Relaxed point defects in Cu3PS4 (Pmn21)

Each is one defect in a periodic cell, named by the atoms that it adds and removes. Nearby atoms may have rearranged, and its site needn't be the most stable one. Unless it was free, the lattice is the bulk crystal's, which may come from another functional.

Ni in place of one Cu atom (Cu23NiP8S32, charge +1, atomic moments summing to 1.8 μB), loosely relaxed in r2SCAN:
64
Lattice="7.2199 6.2913 -6.0384 7.2199 -6.2913 -6.0384 -7.2199 6.2913 -6.0384" pbc="T T T"
P 7.251 5.179 -15.126
S 5.536 4.239 -14.397
S 8.947 4.211 -14.401
S 3.614 7.429 -14.164
Cu 7.222 0.933 -12.094
P 3.644 1.089 -12.106
P 10.821 1.098 -12.083
Cu 5.385 4.249 -12.137
Cu 9.047 4.239 -12.139
Cu 1.816 4.251 -12.148
P 3.608 7.392 -12.075
Cu 1.842 10.537 -12.148
S 1.909 2.071 -11.426
S 5.323 2.09 -11.384
S 9.122 2.08 -11.375
S 1.904 8.375 -11.382
S 3.601 5.454 -11.349
S -0.013 5.155 -11.153
S 0.008 11.448 -11.159
S 7.218 5.155 -11.146
Ni 1.771 2.017 -9.155
P 7.207 -1.101 -9.071
Cu 3.621 -0.884 -9.072
Cu 10.827 -0.929 -9.071
Cu -1.753 2.025 -9.091
Cu 5.421 2.02 -9.116
Cu 8.994 2.034 -9.107
P -0.03 5.172 -9.081
P 7.22 5.187 -9.068
Cu 3.578 5.332 -9.061
Cu 1.778 8.338 -9.115
Cu -1.751 8.35 -9.11
S 5.491 -2.071 -8.361
S 8.912 -2.079 -8.366
S -1.724 4.203 -8.363
S 5.518 4.204 -8.365
S 8.929 4.208 -8.368
S 7.207 0.838 -8.333
S 0.03 0.858 -8.307
S 1.688 4.15 -8.338
S 0.021 7.097 -8.328
S 3.57 1.18 -8.128
S -3.597 7.439 -8.146
S 3.601 7.408 -8.131
Cu 7.199 -5.357 -6.069
Cu 5.376 -2.053 -6.101
Cu 7.222 0.938 -6.057
Cu -1.832 4.235 -6.1
Cu 5.392 4.247 -6.103
Cu 1.838 4.255 -6.091
Cu 0.001 0.941 -6.039
P 3.591 1.118 -5.997
S 5.302 -4.21 -5.333
S 3.604 -0.828 -5.325
S -1.911 2.08 -5.331
S 1.891 2.099 -5.322
S 5.318 2.087 -5.344
S -3.606 5.457 -5.323
S 3.615 5.458 -5.31
S -0.008 5.154 -5.108
Cu 1.772 2.046 -3.064
Cu -1.791 2.053 -3.063
Cu 3.598 -0.929 -3.041
S -0.007 0.835 -2.302

Ni in place of one Cu atom (Cu23NiP8S32, charge +3, atomic moments summing to 1.8 μB), loosely relaxed in r2SCAN:
64
Lattice="7.2199 6.2913 -6.0384 7.2199 -6.2913 -6.0384 -7.2199 6.2913 -6.0384" pbc="T T T"
P 7.219 5.211 -15.078
S 5.514 4.211 -14.424
S 8.924 4.211 -14.424
S 3.601 7.432 -14.17
Cu 7.219 0.942 -12.083
P 3.605 1.083 -12.101
P 10.833 1.083 -12.101
Cu 1.824 4.219 -12.114
Cu 5.367 4.252 -12.146
Cu 9.072 4.253 -12.146
P 3.601 7.395 -12.08
Cu 1.802 10.555 -12.12
S 5.289 2.089 -11.389
S 9.149 2.089 -11.391
S 3.595 5.448 -11.36
S 1.892 8.388 -11.383
S 1.865 2.055 -11.349
S 7.219 5.126 -11.183
S -0.001 5.154 -11.156
S -0.002 11.532 -11.188
P 7.219 -1.112 -9.066
Cu 3.612 -0.93 -9.072
Cu 10.827 -0.93 -9.072
Cu -1.781 2.049 -9.088
Cu 1.778 2.049 -9.089
Cu 5.447 2.025 -9.124
Cu 8.991 2.026 -9.125
P 7.219 5.121 -9.1
P -0.001 5.193 -9.069
Cu 3.61 5.349 -9.083
Cu -1.769 8.325 -9.112
Cu 1.767 8.326 -9.112
S 5.51 -2.081 -8.362
S 8.928 -2.081 -8.361
S -1.706 4.217 -8.353
S 1.704 4.217 -8.353
S 5.503 4.194 -8.366
S 8.935 4.194 -8.366
S -0.002 0.849 -8.315
S 7.219 0.827 -8.329
S 0 7.124 -8.318
S 3.616 1.141 -8.132
S -3.612 7.429 -8.145
S 3.609 7.428 -8.145
Ni 7.219 -5.32 -6.111
Cu 5.394 -2.073 -6.077
Cu -1.836 4.253 -6.081
Cu 1.833 4.254 -6.082
Cu 5.415 4.263 -6.082
Cu 0 0.919 -6.037
Cu 7.219 0.927 -6.045
P 3.617 1.103 -6.042
S 5.354 -4.236 -5.31
S 3.625 -0.843 -5.321
S -1.906 2.08 -5.345
S 1.904 2.08 -5.345
S 5.326 2.096 -5.344
S -3.616 5.442 -5.312
S 3.614 5.442 -5.313
S -0.002 5.158 -5.118
Cu -1.769 2.039 -3.074
Cu 1.766 2.041 -3.075
Cu 3.609 -0.943 -3.044
S -0.001 0.791 -2.339

Ni in place of one Cu atom (Cu23NiP8S32, charge -1), loosely relaxed in r2SCAN:
64
Lattice="7.2199 6.2913 -6.0384 7.2199 -6.2913 -6.0384 -7.2199 6.2913 -6.0384" pbc="T T T"
P 7.216 5.232 -15.081
S 5.501 4.218 -14.38
S 8.917 4.21 -14.381
S 3.617 7.428 -14.151
Cu 7.22 0.931 -12.086
Cu 0.054 0.95 -12.068
P 3.59 1.118 -12.069
P 10.834 1.102 -12.073
Cu 1.826 4.207 -12.109
Cu 5.383 4.236 -12.12
Cu 9.051 4.246 -12.123
P 3.613 7.39 -12.072
Cu 1.836 10.549 -12.115
S 5.32 2.077 -11.363
S 9.126 2.079 -11.361
S 1.909 8.377 -11.367
S 1.909 2.087 -11.259
S 3.599 5.457 -11.342
S -0.006 5.161 -11.137
S 7.214 5.165 -11.134
S -0.005 11.454 -11.131
P 7.213 -1.107 -9.052
Cu 3.58 -0.913 -9.064
Cu 10.817 -0.944 -9.063
Cu -1.743 2.031 -9.098
Cu 5.396 2.042 -9.097
Cu 8.99 2.036 -9.096
Ni 1.782 2.082 -9.104
Cu 3.576 5.334 -9.066
Cu -1.78 8.35 -9.089
Cu 1.773 8.345 -9.105
P 0.018 5.169 -9.049
P 7.209 5.188 -9.049
S 0.087 0.884 -8.352
S 1.709 4.131 -8.381
S 5.504 -2.073 -8.346
S 8.916 -2.085 -8.333
S 7.2 0.83 -8.322
S -1.709 4.207 -8.349
S 5.505 4.21 -8.344
S 8.916 4.206 -8.342
S 0 7.116 -8.321
S 3.529 1.17 -8.156
S -3.609 7.417 -8.119
S 3.607 7.415 -8.114
Cu 5.377 -2.05 -6.079
Cu 0.015 0.933 -6.079
P 3.604 1.109 -6.071
Cu -1.829 4.239 -6.09
Cu 1.827 4.239 -6.124
Cu 5.384 4.237 -6.076
Cu 7.215 0.942 -6.043
S 5.32 -4.218 -5.325
S 3.605 -0.824 -5.302
S -1.897 2.074 -5.326
S 1.909 2.085 -5.32
S 5.312 2.079 -5.318
S -3.602 5.463 -5.301
S 3.6 5.459 -5.304
S 0.006 5.148 -5.098
Cu 1.788 2.046 -3.066
Cu -1.779 2.05 -3.059
Cu 3.606 -0.95 -3.026
S 0.002 0.83 -2.272

Ni in place of one Cu atom (Cu23NiP8S32, atomic moments summing to 1 μB), loosely relaxed in r2SCAN:
64
Lattice="7.2199 6.2913 -6.0384 7.2199 -6.2913 -6.0384 -7.2199 6.2913 -6.0384" pbc="T T T"
P 7.251 5.186 -15.123
S 8.935 4.194 -14.395
S 5.529 4.255 -14.392
S 3.621 7.431 -14.165
Cu 7.219 0.934 -12.097
P 3.612 1.091 -12.087
P 10.83 1.101 -12.084
Cu 1.823 4.232 -12.139
Cu 5.386 4.243 -12.131
Cu 9.054 4.239 -12.133
P 3.616 7.389 -12.084
Cu 1.842 10.532 -12.143
S 1.894 2.072 -11.371
S 5.313 2.08 -11.378
S 9.124 2.076 -11.374
S 1.911 8.369 -11.383
S 3.601 5.455 -11.35
S -0.006 5.161 -11.153
S 0.007 11.441 -11.16
S 7.219 5.16 -11.148
P 7.214 -1.105 -9.061
Cu 3.607 -0.946 -9.079
Cu 10.818 -0.929 -9.08
Cu -1.739 2.023 -9.094
Cu 5.399 2.023 -9.114
Cu 8.993 2.03 -9.108
Ni 1.82 2.065 -9.137
P -0.018 5.192 -9.076
P 7.22 5.18 -9.066
Cu 3.566 5.326 -9.066
Cu 1.785 8.325 -9.123
Cu -1.779 8.374 -9.099
S 5.515 -2.089 -8.358
S 8.924 -2.081 -8.357
S 0.08 0.865 -8.357
S -1.716 4.207 -8.367
S 5.513 4.201 -8.365
S 8.928 4.202 -8.364
S 7.202 0.834 -8.335
S 1.664 4.174 -8.333
S -0.003 7.124 -8.334
S 3.569 1.12 -8.134
S -3.609 7.433 -8.129
S 3.61 7.404 -8.127
Cu 7.217 -5.357 -6.059
Cu 5.381 -2.053 -6.096
Cu 0.026 0.939 -6.082
Cu 7.218 0.94 -6.059
Cu -1.824 4.231 -6.105
Cu 5.39 4.235 -6.104
Cu 1.835 4.251 -6.082
P 3.605 1.11 -6.035
S 5.311 -4.213 -5.331
S 3.609 -0.828 -5.314
S -1.896 2.069 -5.34
S 1.904 2.088 -5.322
S 5.319 2.082 -5.332
S -3.601 5.448 -5.317
S 3.617 5.459 -5.315
S -0.005 5.155 -5.102
Cu -1.783 2.042 -3.077
Cu 1.775 2.045 -3.068
Cu 3.603 -0.931 -3.035
S -0.002 0.823 -2.295
